Relaxed structures: monolayer ZrSe2 on Ti(0001)

The learned potential PET-MAD placed the sheet on the contact. DFT then relaxed the sheet and the contact's outer planes.

The sheet on a slab of the contact (Se14Ti48Zr7), relaxed in r2SCAN+rVV10:
69
Lattice="-1.8962 9.8527 0 -7.5846 -6.5685 0 0 0 26.0883" pbc="T T F"
Ti -5.056 -4.379 7.048
Ti -6.953 -2.19 7.048
Ti -4.108 -1.642 7.048
Ti -1.264 -1.095 7.048
Ti -6.005 0.547 7.048
Ti -3.16 1.095 7.048
Ti -0.316 1.642 7.048
Ti -7.901 2.737 7.048
Ti -5.056 3.284 7.048
Ti -2.212 3.832 7.048
Ti -4.108 6.021 7.048
Ti -1.264 6.569 7.048
Ti -6.637 -3.832 9.222
Ti -3.792 -3.284 9.222
Ti -5.689 -1.095 9.222
Ti -2.844 -0.547 9.222
Ti 0 0 9.222
Ti -7.585 1.095 9.222
Ti -4.74 1.642 9.222
Ti -1.896 2.189 9.222
Ti -6.636 3.832 9.222
Ti -3.792 4.379 9.222
Ti -0.948 4.926 9.222
Ti -2.844 7.116 9.222
Ti -5.056 -4.379 11.643
Ti -6.953 -2.19 11.643
Ti -4.108 -1.642 11.643
Ti -1.264 -1.095 11.643
Ti -6.005 0.547 11.643
Ti -3.16 1.095 11.643
Ti -0.316 1.642 11.643
Ti -7.901 2.737 11.643
Ti -5.056 3.284 11.643
Ti -2.212 3.832 11.643
Ti -4.108 6.021 11.643
Ti -1.264 6.569 11.643
Ti -5.604 -1.292 13.847
Ti -2.972 -0.648 13.806
Ti -0.213 0.025 13.847
Ti -3.664 4.551 13.847
Ti -5.537 6.509 13.807
Ti -2.867 7.277 13.807
Ti -6.659 -3.962 13.989
Ti -8.409 -1.597 13.989
Ti -7.667 1.314 14.001
Ti -4.888 1.463 13.997
Ti -1.998 2.274 13.989
Ti -6.406 3.794 14.002
Se -5.006 -3.157 15.838
Se -6.632 -0.118 15.815
Se -2.127 0.44 15.837
Se -4.17 3.073 15.813
Se -8.163 3.61 15.814
Se -2.35 5.999 15.837
Se -0.633 3.284 16.046
Zr -4.24 -0.864 16.887
Zr -4.717 5.517 16.889
Zr -2.423 8.48 16.884
Zr -6.322 2.189 17.159
Zr -6.334 -4.336 17.872
Zr -8.25 -1.129 17.872
Zr -2.485 2.178 17.872
Se -2.53 -2.19 18.462
Se -4.538 1.009 18.864
Se -8.237 1.234 18.863
Se -6.192 4.323 18.865
Se -6.123 -2.042 19.047
Se -0.604 0.848 19.046
Se -2.758 4.476 19.047

The sheet on a slab of the contact (Se14Ti60Zr7), relaxed in r2SCAN+rVV10:
81
Lattice="-1.8962 9.8527 0 -7.5846 -6.5685 0 0 0 28.4395" pbc="T T F"
Ti -6.637 -3.832 7.062
Ti -3.792 -3.284 7.062
Ti -5.689 -1.095 7.062
Ti -2.844 -0.547 7.062
Ti 0 0 7.062
Ti -7.585 1.095 7.062
Ti -4.74 1.642 7.062
Ti -1.896 2.189 7.062
Ti -6.636 3.832 7.062
Ti -3.792 4.379 7.062
Ti -0.948 4.926 7.062
Ti -2.844 7.116 7.062
Ti -5.056 -4.379 9.232
Ti -6.953 -2.19 9.232
Ti -4.108 -1.642 9.232
Ti -1.264 -1.095 9.232
Ti -6.005 0.547 9.232
Ti -3.16 1.095 9.232
Ti -0.316 1.642 9.232
Ti -7.901 2.737 9.232
Ti -5.056 3.284 9.232
Ti -2.212 3.832 9.232
Ti -4.108 6.021 9.232
Ti -1.264 6.569 9.232
Ti -6.637 -3.832 11.634
Ti -3.792 -3.284 11.634
Ti -5.689 -1.095 11.634
Ti -2.844 -0.547 11.634
Ti 0 0 11.634
Ti -7.585 1.095 11.634
Ti -4.74 1.642 11.634
Ti -1.896 2.189 11.634
Ti -6.636 3.832 11.634
Ti -3.792 4.379 11.634
Ti -0.948 4.926 11.634
Ti -2.844 7.116 11.634
Ti -5.056 -4.379 13.965
Ti -6.953 -2.19 13.965
Ti -4.108 -1.642 13.965
Ti -1.264 -1.095 13.965
Ti -6.005 0.547 13.965
Ti -3.16 1.095 13.965
Ti -0.316 1.642 13.965
Ti -7.901 2.737 13.965
Ti -5.056 3.284 13.965
Ti -2.212 3.832 13.965
Ti -4.108 6.021 13.965
Ti -1.264 6.569 13.965
Ti -5.594 -1.266 16.2
Ti -2.956 -0.644 16.154
Ti -0.197 0.004 16.2
Ti -3.691 4.546 16.199
Ti -5.548 6.521 16.155
Ti -2.871 7.261 16.154
Ti -6.661 -3.95 16.336
Ti -8.418 -1.604 16.336
Ti -7.654 1.282 16.31
Ti -4.867 1.49 16.307
Ti -1.986 2.27 16.335
Ti -6.441 3.798 16.309
Se -5.01 -3.156 18.19
Se -6.642 -0.117 18.172
Se -2.124 0.444 18.189
Se -4.168 3.065 18.171
Se -8.158 3.617 18.172
Se -2.35 5.993 18.189
Se -0.633 3.284 18.396
Zr -4.237 -0.867 19.227
Zr -4.717 5.522 19.23
Zr -2.429 8.478 19.223
Zr -6.322 2.188 19.506
Zr -6.336 -4.345 20.224
Zr -8.241 -1.125 20.224
Zr -2.493 2.185 20.224
Se -2.53 -2.19 20.809
Se -4.539 1.001 21.211
Se -8.245 1.239 21.209
Se -6.185 4.326 21.212
Se -6.122 -2.046 21.394
Se -0.609 0.849 21.392
Se -2.755 4.48 21.394
